Relaxed structures from a DFT study of these cases:
- a single W adatom on α-cristobalite SiO2(101) with 4.9 single silanols per nm²
- a 2-atom W cluster on α-cristobalite SiO2(101) with 4.9 single silanols per nm²
- a 3-atom W cluster on α-cristobalite SiO2(101) with 4.9 single silanols per nm²
- a 4-atom W cluster on α-cristobalite SiO2(101) with 4.9 single silanols per nm²
- a 5-atom W cluster on α-cristobalite SiO2(101) with 4.9 single silanols per nm²
- a 6-atom W cluster on α-cristobalite SiO2(101) with 4.9 single silanols per nm²

They can include metastable forms and reference structures, such as a clean host or a free molecule. Learned potentials proposed many of the starting structures, and made any amorphous part.

A slab (H16O64Si32W6), relaxed in PBEsol with the first 40 atoms held:
118
Lattice="12.8567 0 0 -2.0524 12.6918 0 0 0 26.8" pbc="T T F"
H 7.08 2.814 2
H 3.353 5.987 2
H -0.375 9.16 2
H 8.755 12.333 2
H 1.73 0.184 2.474
H 10.859 3.357 2.474
H 7.132 6.53 2.474
H 3.405 9.703 2.474
O 5.86 1.102 3.332
O 2.133 4.275 3.332
O 11.262 7.448 3.332
O 7.535 10.621 3.332
Si 6.589 2.542 3.355
Si 2.862 5.715 3.355
Si -0.866 8.888 3.355
Si 8.264 12.061 3.355
Si 2.254 0.294 3.843
O 9.267 0.518 3.774
Si 11.383 3.467 3.843
O 5.539 3.691 3.774
Si 7.656 6.64 3.843
O 1.812 6.864 3.774
Si 3.929 9.813 3.843
O 10.941 10.037 3.774
O 0 2.816 3.898
O 9.129 5.989 3.898
O 5.402 9.162 3.898
O 1.675 12.335 3.898
Si 5.232 0.017 4.345
O 2.383 1.84 4.29
Si 1.505 3.19 4.345
O 11.512 5.013 4.29
Si 10.634 6.363 4.345
O 7.785 8.186 4.29
Si 6.907 9.536 4.345
O 4.058 11.359 4.29
O 7.806 2.578 4.414
O 4.078 5.75 4.414
O 0.351 8.923 4.414
O 9.48 12.096 4.414
Si 9.102 1.721 4.849
O 10.416 2.667 4.885
Si 5.381 4.89 4.869
O 6.687 5.849 4.879
Si 1.654 8.066 4.876
O 2.962 9.023 4.879
Si 10.774 11.235 4.863
O -0.766 12.183 4.885
O 5.243 0.636 5.845
O 10.693 7.006 5.827
O 6.949 10.19 5.83
O 1.57 3.775 5.864
O 8.816 1.15 6.338
O 5.219 4.33 6.388
O 1.494 7.54 6.409
O 10.5 10.655 6.353
O 9.356 5.203 7.206
O 5.596 8.408 7.204
Si 4.673 0.358 7.333
O 0.289 2.033 7.349
Si 10.079 6.655 7.277
Si 6.361 9.83 7.287
Si 1.041 3.475 7.376
O 1.911 11.59 7.365
O -0.026 4.653 7.743
O 8.994 7.795 7.662
O 5.285 10.962 7.742
O 10.95 0.622 7.768
Si 9.488 1.287 7.807
O 3.653 1.514 7.779
Si 5.756 4.52 7.911
O -0.287 10.136 7.882
Si 11.077 10.76 7.868
Si 1.99 7.691 7.958
O 7.24 3.896 8.123
O 3.487 7.106 8.159
O 9.609 2.817 8.306
O 5.885 6.076 8.35
O 5.942 0.396 8.367
Si 12.407 1.004 8.368
Si 8.803 4.22 8.387
O 11.259 6.697 8.383
Si 5.041 7.454 8.41
O 7.541 9.875 8.394
Si 1.174 10.588 8.417
O -1.66 12.295 8.378
O 2.208 3.524 8.498
O 2.062 9.23 8.473
Si 5.191 12.216 8.736
O 8.559 0.433 8.837
Si -0.289 5.838 8.816
Si 8.813 8.947 8.791
O 4.739 3.75 8.928
O 0.989 6.832 8.902
O 10.125 9.895 8.869
Si 3.349 2.471 9.095
H 2.038 0.399 9.68
O 9.056 4.936 9.841
O 5.282 8.215 9.843
O 1.986 1.356 9.94
O 12.208 1.613 9.863
O 0.946 11.306 9.861
H 9.992 4.911 10.142
H 6.212 8.178 10.159
O 8.396 8.253 10.216
H 0.248 1.662 10.273
O -0.732 5.248 10.28
H 8.702 7.334 10.34
O 4.891 11.69 10.308
H 1.647 11.807 10.372
H 4.857 10.728 10.482
H -0.148 4.588 10.692
W 5.026 3.114 10.927
W 5.804 0.593 11.332
W 3.347 1.62 11.537
W 6.583 2.383 12.714
W 4.611 0.567 13.402
W 4.454 2.906 13.584

A slab (H16O64Si32W6), relaxed in rev-vdW-DF2 with the first 40 atoms held:
118
Lattice="12.8567 0 0 -2.0524 12.6918 0 0 0 26.8" pbc="T T F"
H 7.08 2.814 2
H 3.353 5.987 2
H -0.375 9.16 2
H 8.755 12.333 2
H 1.73 0.184 2.474
H 10.859 3.357 2.474
H 7.132 6.53 2.474
H 3.405 9.703 2.474
O 5.86 1.102 3.332
O 2.133 4.275 3.332
O 11.262 7.448 3.332
O 7.535 10.621 3.332
Si 6.589 2.542 3.355
Si 2.862 5.715 3.355
Si -0.866 8.888 3.355
Si 8.264 12.061 3.355
Si 2.254 0.294 3.843
O 9.267 0.518 3.774
Si 11.383 3.467 3.843
O 5.539 3.691 3.774
Si 7.656 6.64 3.843
O 1.812 6.864 3.774
Si 3.929 9.813 3.843
O 10.941 10.037 3.774
O 0 2.816 3.898
O 9.129 5.989 3.898
O 5.402 9.162 3.898
O 1.675 12.335 3.898
Si 5.232 0.017 4.345
O 2.383 1.84 4.29
Si 1.505 3.19 4.345
O 11.512 5.013 4.29
Si 10.634 6.363 4.345
O 7.785 8.186 4.29
Si 6.907 9.536 4.345
O 4.058 11.359 4.29
O 7.806 2.578 4.414
O 4.078 5.75 4.414
O 0.351 8.923 4.414
O 9.48 12.096 4.414
Si 9.099 1.717 4.854
O 10.417 2.666 4.895
Si 5.379 4.887 4.872
O 6.688 5.849 4.889
Si 1.653 8.062 4.878
O 2.962 9.024 4.89
Si 10.774 11.232 4.869
O -0.765 12.184 4.895
O 5.245 0.655 5.841
O 10.694 7.002 5.836
O 6.951 10.201 5.831
O 1.569 3.788 5.863
O 8.801 1.121 6.335
O 5.199 4.306 6.382
O 1.483 7.504 6.399
O 10.507 10.632 6.356
O 9.349 5.205 7.226
O 5.613 8.407 7.208
Si 4.683 0.379 7.335
Si 10.08 6.658 7.293
Si 6.367 9.84 7.292
O 0.287 2.044 7.358
Si 1.032 3.494 7.376
O 1.929 11.604 7.376
O 10.966 0.573 7.715
O -0.047 4.668 7.738
O 8.996 7.804 7.68
Si 9.506 1.253 7.792
O 3.655 1.529 7.787
O 5.276 10.961 7.754
Si 5.771 4.493 7.895
Si 2.022 7.658 7.935
O -0.252 10.108 7.869
Si 11.111 10.744 7.863
O 7.244 3.822 8.073
O 3.514 7.036 8.101
Si 12.411 0.977 8.345
O 9.651 2.793 8.268
O 5.948 6.057 8.312
O 5.96 0.432 8.366
Si 8.8 4.172 8.369
O 11.252 6.69 8.418
Si 5.061 7.414 8.386
O 2.13 9.209 8.419
O 7.55 9.891 8.403
Si 1.216 10.556 8.405
O -1.613 12.29 8.351
O 2.2 3.556 8.503
Si 5.191 12.225 8.745
O 8.582 0.416 8.846
Si -0.276 5.846 8.835
Si 8.826 8.965 8.807
O 4.739 3.775 8.935
O 1.012 6.835 8.904
O 10.152 9.902 8.878
Si 3.336 2.492 9.102
H 2.003 0.433 9.669
O 12.126 1.555 9.843
O 5.245 8.151 9.844
O 1.971 1.381 9.942
O 9 4.846 9.856
O 0.983 11.222 9.877
H 9.905 4.773 10.219
H 6.15 8.104 10.213
O 8.417 8.295 10.249
H 0.114 1.676 10.323
O -0.654 5.25 10.316
O 4.867 11.718 10.323
H 8.78 7.411 10.434
H 1.671 11.722 10.389
H 4.856 10.762 10.522
H 0.033 4.75 10.789
W 4.993 3.176 10.963
W 5.794 0.647 11.386
W 3.32 1.656 11.572
W 6.553 2.466 12.764
W 4.587 0.61 13.463
W 4.403 2.955 13.644
